Relaxed structures: F-43m InAs(110) on P63/mmc WSe2(0001)

4 cells of InAs(110) on 11 of WSe2(0001), with [1-10] along [5-4-10]; the film is strained by +2.7% and −3.7% in the plane and +0.9% along its normal. The learned potential PET-MAD placed the film on the substrate, for up to three pairs of terminations. DFT then relaxed up to 6 Å on each side of the interface, with the rest of the substrate held and the rest of the film rigid, and the same atoms of each slab alone.

The interface (44 As, 44 In, 88 Se and 44 W atoms), relaxed in r2SCAN+rVV10:
220
Lattice="-1.6497 8.5719 0 -11.5476 -2.8573 0 0 0 64" pbc="T T F"
Se -9.892 -1.912 7.745
Se -11.541 0.946 7.745
Se -8.242 0.946 7.745
Se -4.943 0.946 7.745
Se -1.643 0.946 7.745
Se -9.892 3.803 7.745
Se -6.592 3.803 7.745
Se -3.293 3.803 7.745
Se -8.242 6.66 7.745
Se -4.943 6.66 7.745
Se -1.643 6.66 7.745
W -11.544 -0.959 9.409
W -8.245 -0.959 9.409
W -4.945 -0.959 9.409
W -9.894 1.898 9.409
W -6.595 1.898 9.409
W -3.296 1.898 9.409
W -11.544 4.755 9.409
W -8.245 4.755 9.409
W -4.945 4.755 9.409
W -1.646 4.755 9.409
W -3.296 7.613 9.409
Se -9.894 -1.912 11.069
Se -11.544 0.945 11.069
Se -8.245 0.945 11.069
Se -4.945 0.945 11.069
Se -1.646 0.945 11.069
Se -9.894 3.803 11.069
Se -6.595 3.802 11.069
Se -3.296 3.802 11.069
Se -8.245 6.66 11.069
Se -4.945 6.66 11.069
Se -1.646 6.66 11.069
Se -11.548 -0.952 14.385
Se -8.248 -0.952 14.385
Se -4.949 -0.952 14.385
Se -9.898 1.905 14.385
Se -6.599 1.905 14.385
Se -3.299 1.905 14.385
Se -11.548 4.762 14.385
Se -8.248 4.762 14.385
Se -4.949 4.762 14.385
Se -1.65 4.762 14.385
Se -3.299 7.619 14.385
W -9.898 -1.905 16.051
W -11.548 0.952 16.051
W -8.248 0.952 16.051
W -4.949 0.952 16.051
W -1.65 0.952 16.051
W -9.898 3.81 16.051
W -6.599 3.81 16.051
W -3.299 3.81 16.051
W -8.248 6.667 16.051
W -4.949 6.667 16.051
W -1.65 6.667 16.051
Se -11.548 -0.952 17.717
Se -8.248 -0.952 17.717
Se -4.949 -0.952 17.717
Se -9.898 1.905 17.717
Se -6.599 1.905 17.717
Se -3.299 1.905 17.717
Se -11.548 4.762 17.717
Se -8.248 4.762 17.717
Se -4.949 4.762 17.717
Se -1.65 4.762 17.717
Se -3.299 7.619 17.717
Se -9.898 -1.905 20.927
Se -11.548 0.952 20.927
Se -8.248 0.952 20.927
Se -4.949 0.952 20.927
Se -1.65 0.952 20.927
Se -9.898 3.81 20.927
Se -6.599 3.81 20.927
Se -3.299 3.81 20.927
Se -8.248 6.667 20.927
Se -4.949 6.667 20.927
Se -1.65 6.667 20.927
W -11.548 -0.952 22.593
W -8.248 -0.952 22.593
W -4.949 -0.952 22.593
W -9.898 1.905 22.593
W -6.599 1.905 22.593
W -3.299 1.905 22.593
W -11.548 4.762 22.593
W -8.248 4.762 22.593
W -4.949 4.762 22.593
W -1.65 4.762 22.593
W -3.299 7.619 22.593
Se -9.898 -1.905 24.259
Se -11.548 0.952 24.259
Se -8.248 0.952 24.259
Se -4.949 0.952 24.259
Se -1.65 0.952 24.259
Se -9.898 3.81 24.259
Se -6.599 3.81 24.259
Se -3.299 3.81 24.259
Se -8.248 6.667 24.259
Se -4.949 6.667 24.259
Se -1.65 6.667 24.259
Se -11.558 -0.928 27.544
Se -8.266 -0.934 27.542
Se -4.966 -0.931 27.526
Se -9.907 1.929 27.543
Se -6.612 1.927 27.538
Se -3.308 1.922 27.539
Se -8.261 4.779 27.542
Se -4.964 4.777 27.529
Se -1.661 4.789 27.535
Se -3.299 7.647 27.535
Se -11.558 4.786 27.551
W -9.912 -1.88 29.218
W -11.563 0.981 29.205
W -8.257 0.97 29.205
W -4.963 0.974 29.201
W -1.661 0.974 29.211
W -9.906 3.831 29.213
W -6.612 3.83 29.211
W -3.311 3.83 29.196
W -8.263 6.684 29.201
W -4.955 6.69 29.183
W -1.663 6.687 29.213
Se -4.953 -0.94 30.836
Se -11.566 -0.915 30.869
Se -8.255 -0.931 30.882
Se -9.903 1.922 30.871
Se -6.609 1.922 30.876
Se -3.316 1.929 30.876
Se -11.559 4.782 30.879
Se -8.256 4.786 30.884
Se -4.954 4.795 30.855
Se -1.672 4.78 30.87
Se -3.317 7.638 30.878
As -10.76 -1.945 34.079
As -5.061 -0.462 34.112
As -11.581 2.375 34.071
As -5.875 3.812 34.069
In -4.188 1.932 34.739
In -5.031 6.21 34.746
In -9.939 0.458 34.755
In -10.732 4.755 34.777
In -0.448 0.586 36.403
In -7.043 3.442 36.422
In -1.273 4.886 36.392
In -6.221 -0.822 36.462
As -8.108 0.996 36.532
As -2.321 2.43 36.495
As -8.902 5.288 36.547
As -3.161 6.711 36.498
As -10.612 -1.876 38.642
As -11.442 2.414 38.639
As -5.647 3.836 38.649
As -4.809 -0.441 38.668
In -9.568 0.575 38.695
In -3.765 2.009 38.678
In -10.387 4.858 38.694
In -4.596 6.282 38.683
In -6.242 -0.846 40.838
In -0.468 0.582 40.838
As -8.105 0.99 40.838
As -2.332 2.418 40.838
In -7.067 3.439 40.838
In -1.293 4.868 40.838
As -8.93 5.276 40.838
As -3.157 6.704 40.838
As -10.58 -1.868 43.008
As -4.806 -0.439 43.008
In -9.541 0.582 43.008
In -3.767 2.011 43.008
As -11.405 2.418 43.008
As -5.631 3.847 43.008
In -10.366 4.868 43.008
In -4.592 6.297 43.008
In -6.242 -0.846 45.179
In -0.468 0.582 45.179
As -8.105 0.99 45.179
As -2.332 2.418 45.179
In -7.067 3.439 45.179
In -1.293 4.868 45.179
As -8.93 5.276 45.179
As -3.157 6.704 45.179
As -10.58 -1.868 47.35
As -4.806 -0.439 47.35
In -9.541 0.582 47.349
In -3.767 2.011 47.349
As -11.405 2.418 47.35
As -5.631 3.847 47.35
In -10.366 4.868 47.349
In -4.592 6.297 47.349
In -6.242 -0.846 49.52
In -0.468 0.582 49.52
As -8.105 0.99 49.52
As -2.332 2.418 49.52
In -7.067 3.439 49.52
In -1.293 4.868 49.52
As -8.93 5.276 49.52
As -3.157 6.704 49.52
As -10.609 -1.877 51.711
As -4.835 -0.448 51.711
In -9.559 0.571 51.658
In -3.785 2 51.658
As -11.434 2.409 51.711
As -5.66 3.838 51.711
In -10.384 4.857 51.658
In -4.61 6.286 51.658
As -8.103 1.006 53.827
As -2.329 2.434 53.827
As -8.928 5.292 53.827
As -3.154 6.72 53.827
In -6.238 -0.827 53.941
In -0.464 0.602 53.941
In -7.063 3.459 53.941
In -1.289 4.888 53.941
In -9.97 0.479 55.559
In -4.196 1.907 55.559
In -10.794 4.765 55.559
In -5.021 6.193 55.559
As -10.801 -1.91 56.281
As -5.027 -0.481 56.281
As -11.625 2.376 56.281
As -5.852 3.805 56.281

The strained slab of F-43m InAs(110) alone (44 As and 44 In atoms), relaxed in r2SCAN+rVV10:
88
Lattice="-1.6497 8.5719 0 -11.5476 -2.8573 0 0 0 35.84" pbc="T T F"
As -10.807 -1.917 6.82
As -5.036 -0.488 6.819
As -11.635 2.368 6.816
As -5.861 3.797 6.818
In -9.982 0.475 7.538
In -4.209 1.903 7.539
In -10.806 4.759 7.538
In -5.035 6.188 7.539
In -6.246 -0.834 9.161
In -0.472 0.595 9.161
In -7.072 3.452 9.16
In -1.297 4.88 9.159
As -8.114 0.996 9.271
As -2.341 2.425 9.272
As -8.94 5.283 9.272
As -3.165 6.711 9.272
As -10.621 -1.88 11.392
As -4.848 -0.451 11.392
In -9.572 0.568 11.442
In -3.799 1.997 11.443
As -11.447 2.406 11.391
As -5.672 3.834 11.391
In -10.397 4.854 11.443
In -4.624 6.283 11.443
In -6.257 -0.85 13.581
In -0.483 0.578 13.581
As -8.121 0.986 13.581
As -2.347 2.415 13.581
In -7.082 3.436 13.581
In -1.308 4.864 13.581
As -8.946 5.272 13.581
As -3.172 6.701 13.581
As -10.596 -1.871 15.752
As -4.822 -0.443 15.752
In -9.557 0.578 15.751
In -3.783 2.007 15.751
As -11.42 2.415 15.752
As -5.647 3.843 15.752
In -10.381 4.864 15.751
In -4.608 6.293 15.751
In -6.257 -0.85 17.922
In -0.483 0.578 17.922
As -8.121 0.986 17.922
As -2.347 2.415 17.922
In -7.082 3.436 17.922
In -1.308 4.864 17.922
As -8.946 5.272 17.922
As -3.172 6.701 17.922
As -10.596 -1.871 20.093
As -4.822 -0.443 20.093
In -9.557 0.578 20.092
In -3.783 2.007 20.092
As -11.42 2.415 20.093
As -5.647 3.843 20.093
In -10.381 4.864 20.092
In -4.608 6.293 20.092
In -6.257 -0.85 22.263
In -0.483 0.578 22.263
As -8.121 0.986 22.263
As -2.347 2.415 22.263
In -7.082 3.436 22.263
In -1.308 4.864 22.263
As -8.946 5.272 22.263
As -3.172 6.701 22.263
In -9.574 0.568 24.401
In -3.8 1.996 24.401
In -10.399 4.854 24.401
In -4.625 6.282 24.401
As -10.624 -1.881 24.454
As -4.851 -0.452 24.454
As -11.449 2.405 24.454
As -5.675 3.834 24.454
As -8.119 1.002 26.57
As -2.345 2.431 26.57
As -8.943 5.288 26.57
As -3.17 6.717 26.57
In -6.254 -0.83 26.684
In -0.48 0.598 26.684
In -7.078 3.456 26.684
In -1.304 4.884 26.684
In -9.985 0.475 28.302
In -4.211 1.904 28.302
In -10.81 4.761 28.302
In -5.036 6.19 28.302
As -10.816 -1.913 29.024
As -5.042 -0.485 29.024
As -11.641 2.372 29.024
As -5.867 3.801 29.024
